Relaxed surfaces of V3B4 (Immm)

Miller indices refer to the conventional cell with roughly a = 3.0 Å, b = 3.0 Å, c = 13.2 Å. A slab's termination, or an adsorbate's site, needn't be the most stable one. Unless it was free, the lattice is the bulk crystal's, which may come from another functional.

A (015) slab with B4 beyond the crystal's formula (B24V15), relaxed in r2SCAN:
39
Lattice="2.9684 0 0 1.4842 10.0216 0 0 0 27.1533" pbc="T T F"
B 2.968 4.222 8.188
B 1.484 3.496 8.28
B 1.484 1.388 9.318
B 1.484 7.523 9.264
V 1.484 5.287 9.477
B 2.968 0.73 9.722
B 2.968 6.889 9.734
V 2.968 9.106 9.7
V 2.968 2.889 9.775
B 1.484 3.714 11.239
B 1.484 9.717 11.229
V 1.484 7.52 11.462
V 1.484 1.375 11.628
V 2.968 5.299 11.675
B 2.968 3.088 11.948
B 2.968 9.091 11.939
B 1.484 5.988 13.199
B 2.968 1.962 13.254
V 1.484 9.791 13.449
V 1.484 3.672 13.577
V 2.968 7.575 13.704
B 2.968 5.382 13.899
B 1.484 1.357 13.955
B 2.968 4.257 15.205
B 1.484 8.276 15.214
V 2.968 2.046 15.478
V 1.484 5.969 15.525
V 2.968 9.847 15.692
B 1.484 3.631 15.915
B 2.968 7.65 15.925
B 2.968 0.455 17.419
V 2.968 4.455 17.379
B 2.968 6.614 17.431
V 1.484 8.26 17.453
V 1.484 2.058 17.676
B 1.484 5.957 17.835
B 2.968 9.843 17.89
B 1.484 3.849 18.873
B 2.968 3.123 18.965

A (015) slab with B4 beyond the crystal's formula (B44V30), relaxed in r2SCAN:
74
Lattice="2.9684 0 0 0 20.0433 0 0 0 27.1533" pbc="T T F"
B 1.484 14.255 8.19
B 0 13.535 8.276
B 1.484 1.416 9.332
B 1.484 7.479 9.288
B 0 11.397 9.319
B 0 17.558 9.262
V 0 15.316 9.482
V 1.484 5.246 9.613
B 0 0.764 9.705
B 0 6.837 9.735
V 0 9.088 9.707
B 1.484 10.738 9.715
B 1.484 16.922 9.728
V 1.484 19.147 9.701
V 0 2.965 9.77
V 1.484 12.905 9.767
B 1.484 3.69 11.227
B 1.484 9.715 11.231
B 0 13.735 11.236
B 0 19.745 11.221
V 1.484 7.531 11.48
V 0 17.547 11.458
V 1.484 1.38 11.627
V 0 11.395 11.627
V 0 5.295 11.669
V 1.484 15.323 11.672
B 0 3.088 11.935
B 0 9.094 11.945
B 1.484 13.108 11.945
B 1.484 19.12 11.935
B 0 1.967 13.247
B 1.484 5.982 13.211
B 0 16.01 13.196
B 1.484 11.983 13.254
V 0 19.816 13.447
V 1.484 9.792 13.453
V 1.484 3.672 13.577
V 0 13.694 13.577
V 0 7.572 13.706
V 1.484 17.596 13.7
B 1.484 1.362 13.942
B 0 5.377 13.906
B 1.484 15.404 13.899
B 0 11.378 13.957
B 0 4.257 15.219
B 1.484 8.268 15.218
B 1.484 14.279 15.208
B 0 18.294 15.208
V 0 2.05 15.484
V 1.484 5.965 15.527
V 1.484 12.065 15.481
V 0 15.993 15.526
V 0 9.841 15.695
V 1.484 19.857 15.673
B 1.484 3.655 15.926
B 0 7.643 15.932
B 0 13.653 15.918
B 1.484 17.673 15.923
B 0 0.508 17.418
V 0 4.379 17.383
B 0 6.581 17.448
B 1.484 10.466 17.425
V 1.484 14.483 17.387
B 1.484 16.65 17.439
V 0 18.299 17.446
V 1.484 2.099 17.54
V 1.484 8.24 17.452
V 0 12.071 17.671
B 1.484 5.928 17.822
B 0 15.991 17.835
B 0 9.83 17.891
B 1.484 19.909 17.865
B 0 13.853 18.877
B 1.484 13.132 18.963

A (015) slab with B4V beyond the crystal's formula (B48V34), relaxed in r2SCAN:
82
Lattice="2.9684 0 0 0 20.0433 0 0 0 25.2125" pbc="T T F"
B 1.484 2.92 7.322
B 0 6.857 7.36
B 1.484 16.872 7.359
B 0 12.972 7.455
V 1.484 0.681 7.652
V 0 4.531 7.747
V 1.484 14.544 7.746
B 0 16.225 7.738
B 0 2.276 7.764
B 1.484 6.2 7.765
V 1.484 8.341 7.81
V 0 18.426 7.81
B 1.484 12.366 8.028
B 0 9.148 9.243
B 1.484 5.144 9.263
B 0 15.173 9.27
B 1.484 19.161 9.26
V 1.484 2.963 9.516
V 0 6.837 9.639
V 0 12.979 9.554
V 0 0.726 9.703
V 1.484 10.759 9.747
V 1.484 16.86 9.664
B 1.484 8.547 9.944
B 0 4.525 9.978
B 1.484 14.572 9.999
B 0 18.563 9.97
B 1.484 1.417 11.247
B 0 11.44 11.24
B 1.484 7.42 11.264
B 0 17.446 11.279
V 1.484 5.224 11.481
V 0 15.255 11.5
V 0 9.123 11.603
V 1.484 19.148 11.626
V 0 3.004 11.732
V 1.484 13.026 11.767
B 0 0.811 11.947
B 1.484 10.823 11.933
B 0 6.804 11.962
B 1.484 16.836 11.978
B 1.484 3.705 13.234
B 1.484 9.718 13.28
B 0 13.737 13.251
B 0 19.73 13.265
V 1.484 7.515 13.446
V 0 17.537 13.481
V 1.484 1.393 13.586
V 0 11.417 13.609
V 0 5.286 13.712
V 1.484 15.317 13.731
B 0 3.095 13.933
B 1.484 13.121 13.949
B 0 9.101 13.973
B 1.484 19.124 13.966
B 0 1.978 15.243
B 1.484 5.969 15.214
B 0 16.016 15.235
B 1.484 11.993 15.268
V 1.484 3.681 15.549
V 1.484 9.782 15.465
V 0 19.815 15.509
V 0 13.703 15.574
V 0 7.562 15.658
V 1.484 17.578 15.696
B 0 5.368 15.943
B 1.484 15.397 15.949
B 1.484 1.38 15.953
B 0 11.393 15.969
B 1.484 8.175 17.185
V 0 2.115 17.403
V 1.484 12.199 17.402
B 1.484 14.341 17.448
B 0 18.265 17.449
B 0 4.315 17.474
V 1.484 5.997 17.467
V 0 16.01 17.465
V 1.484 19.86 17.561
B 0 7.569 17.757
B 1.484 3.669 17.853
B 0 13.684 17.852
B 1.484 17.621 17.89

A (015) slab with B2V3 beyond the crystal's formula (B46V36), relaxed in r2SCAN:
82
Lattice="5.9369 0 0 1.4842 10.0216 0 0 0 25.2125" pbc="T T F"
B 4.453 2.931 7.373
B 2.968 6.859 7.354
B 5.938 6.861 7.358
V 1.484 0.683 7.643
V 4.453 0.67 7.635
B 1.484 6.169 7.67
B 4.453 6.207 7.742
V 3.026 4.554 7.786
V 5.881 4.555 7.787
V 1.488 8.418 7.818
V 4.448 8.427 7.819
B 3.021 2.261 7.985
B 5.885 2.262 7.984
B 1.484 5.144 9.237
B 4.454 5.166 9.289
B 2.968 9.14 9.271
B 5.937 9.143 9.266
V 1.485 2.973 9.426
V 4.452 2.968 9.564
V 2.965 0.718 9.705
V 5.941 0.717 9.704
V 2.971 6.838 9.662
V 5.934 6.841 9.66
B 2.965 4.548 9.994
B 5.94 4.548 9.995
B 1.484 8.535 9.973
B 4.453 8.54 9.977
B 1.484 1.43 11.232
B 4.453 1.416 11.251
B 1.484 7.421 11.281
B 4.452 7.426 11.284
V 1.485 5.226 11.483
V 4.452 5.235 11.5
V 2.969 9.133 11.623
V 5.936 9.131 11.629
V 2.967 3.003 11.729
V 5.938 3.001 11.729
B 2.963 0.812 11.946
B 5.942 0.81 11.946
B 2.967 6.81 11.98
B 5.938 6.812 11.978
B 1.485 3.71 13.233
B 4.452 3.707 13.235
B 1.489 9.708 13.266
B 4.448 9.709 13.267
V 1.486 7.517 13.484
V 4.451 7.519 13.484
V 1.483 1.387 13.589
V 4.453 1.389 13.583
V 2.968 5.293 13.729
V 5.938 5.284 13.713
B 2.969 3.098 13.932
B 5.937 3.093 13.928
B 2.969 9.089 13.981
B 5.937 9.103 13.961
B 2.968 1.984 15.24
B 5.937 1.979 15.235
B 1.488 5.972 15.218
B 4.449 5.972 15.217
V 1.488 9.802 15.508
V 4.449 9.802 15.508
V 1.482 3.681 15.551
V 4.455 3.678 15.552
V 5.937 7.551 15.648
V 2.968 7.547 15.786
B 1.485 1.379 15.942
B 4.453 1.376 15.946
B 5.936 5.353 15.923
B 2.969 5.375 15.975
B 1.431 8.259 17.228
B 4.505 8.258 17.228
V 2.965 2.101 17.395
V 5.942 2.092 17.394
V 1.427 5.966 17.427
V 4.509 5.964 17.426
B 2.968 4.35 17.543
B 5.936 4.313 17.471
V 2.969 9.836 17.57
V 5.937 9.849 17.578
B 5.937 7.588 17.839
B 1.485 3.661 17.858
B 4.452 3.658 17.854

A (015) slab with B2V3 beyond the crystal's formula (B46V36), relaxed in r2SCAN:
82
Lattice="2.9684 0 0 0 20.0433 0 0 0 25.2125" pbc="T T F"
B 1.484 2.927 7.315
B 0 6.889 7.35
B 1.484 16.818 7.358
V 0 10.786 7.631
V 1.484 0.679 7.658
V 0 4.551 7.736
B 1.484 6.226 7.729
B 0 16.147 7.675
B 0 2.283 7.752
V 1.484 8.446 7.801
V 1.484 14.548 7.827
V 0 18.39 7.808
B 1.484 12.238 8.098
B 1.484 5.164 9.248
B 0 9.167 9.245
B 0 15.153 9.267
B 1.484 19.146 9.25
V 1.484 2.975 9.512
V 0 12.978 9.498
V 0 6.842 9.645
V 0 0.72 9.694
V 1.484 10.729 9.745
V 1.484 16.847 9.668
B 0 4.54 9.968
B 1.484 8.543 9.958
B 1.484 14.568 10.016
B 0 18.552 9.967
B 1.484 1.415 11.241
B 0 11.452 11.247
B 1.484 7.422 11.266
B 0 17.442 11.283
V 1.484 5.228 11.479
V 0 15.251 11.497
V 0 9.129 11.618
V 1.484 19.148 11.629
V 0 3.003 11.723
V 1.484 13.024 11.747
B 0 0.81 11.945
B 0 6.809 11.967
B 1.484 10.836 11.953
B 1.484 16.833 11.983
B 1.484 3.708 13.23
B 0 13.732 13.246
B 1.484 9.705 13.259
B 0 19.73 13.267
V 1.484 7.517 13.466
V 0 17.537 13.489
V 1.484 1.393 13.583
V 0 11.412 13.595
V 0 5.29 13.716
V 1.484 15.313 13.733
B 0 3.098 13.93
B 1.484 13.119 13.947
B 0 9.089 13.966
B 1.484 19.126 13.972
B 0 1.989 15.246
B 1.484 5.973 15.196
B 0 16.001 15.245
B 1.484 11.998 15.254
V 1.484 3.694 15.545
V 1.484 9.812 15.468
V 0 19.821 15.519
V 0 13.699 15.568
V 0 7.563 15.715
V 1.484 17.566 15.7
B 0 5.388 15.945
B 1.484 1.395 15.962
B 0 11.374 15.968
B 1.484 15.377 15.965
B 1.484 8.303 17.114
V 0 2.151 17.404
V 1.484 5.992 17.386
V 1.484 12.095 17.412
B 0 4.394 17.537
B 1.484 14.315 17.484
V 0 15.99 17.476
B 0 18.258 17.461
V 0 9.755 17.582
V 1.484 19.862 17.555
B 1.484 3.723 17.854
B 0 13.652 17.862
B 1.484 17.614 17.897
